Computed properties of Ba2Fe2Rh2BiAs3 (C2)

This crystal was derived from BaFeRhAs2 (I-4m2; itself a constructed crystal) by replacing 25% of the As by Sb in an ordered pattern, then replacing Sb by Bi.

The geometry is from r2SCAN (our DFT code, 500 eV cutoff) under symmetry constraints. Values from the hybrid HSE06 (our DFT code), PBEsol (our DFT code) and the machine-learned potential MACE-MPA-0 follow a separate relaxation.

Computing times, on virtual CPUs of a shared AMD EPYC server
Method | k-points | One run
r2SCAN (our DFT code) | 5×5×5 | 2.6 min on 1 CPU
PBEsol (our DFT code) | 5×5×5 | 1.8 min on 1 CPU
MS-B86bl (VASP) | 5×5×5 | not given
r2SCAN+rVV10 (our DFT code) | 5×5×5 | 81 s on 1 CPU
HSE06 (our DFT code) | 5×5×5 | 1.7 min on 6 CPUs
MACE-MPA-0 | n/a | under 1 s on 1 CPU
PBEsol+DMFT (w2dynamics) | 6×6×6 | not given
One run is the wall time to compute the 10-atom cell from scratch, at fixed geometry with those k-points, plus any analysis of its bands, orbitals and charges, which differs between methods. DMFT's k-points and times are for primitive cells, which can have fewer atoms, and one run covers its bands and all the iterations of its loop.

The properties listed below are for a state with no moment on Fe. HSE06 tends to make a metal's bands too wide and its moments too large, so a GGA is often nearer to measurement. The density of states is a broadened average over interpolated bands, and can be 20% or more from the value at the Fermi level itself.

data_Ba2Fe2Rh2BiAs3
_symmetry_space_group_name_H-M 'C2'
_symmetry_Int_Tables_number 5
_cell_length_a 5.779
_cell_length_b 13.145
_cell_length_c 5.785
_cell_angle_alpha 90
_cell_angle_beta 90.59
_cell_angle_gamma 90
loop_
_atom_site_label
_atom_site_fract_x
_atom_site_fract_y
_atom_site_fract_z
Fe1 0.2416 0.2567 0.2588
Bi1 0 0.6387 0
As1 0 0.1566 0.5
As2 0 0.8499 0.5
As3 0 0.3482 0
Rh1 0.244 0.2581 0.743
Ba1 0 0.9876 0
Ba2 0 0.4894 0.5

At 0 K, r2SCAN finds no imaginary vibration at the zone centre.

Property | r2SCAN | HSE06 | PBEsol | MACE-MPA-0
Formation energy (eV/atom) | −0.523 | −0.376 | −0.560 | −0.527
Volume per atom (Å³) | 21.97 | 21.64 | 21.21 | 22.51
Bulk modulus (GPa) | n/a | n/a | 75 | 58
Density of states at E_F (states/eV per atom) | 0.52 | 0.36 | 0.62 | n/a
Shear modulus (GPa) | n/a | n/a | 36 | 22
Debye temperature from elasticity (K) | n/a | n/a | 256 | 203
Highest phonon at Γ (cm⁻¹) | 282 | n/a | 288 | 237

It has no band gap in r2SCAN. It has none in HSE06 either. Dynamical mean-field theory (PBEsol+DMFT in w2dynamics; U = 6.6 eV and J = 0.82 eV on Fe d; U = 4.5 eV and J = 0.67 eV on Rh d; a static U of 2 eV on As p) describes the paramagnet at 600 K. Such results depend on U and J, and some true Mott insulators stay metals. The paramagnet is a Fermi liquid. It has a mass enhancement of 1.4 and no large unscreened d moment.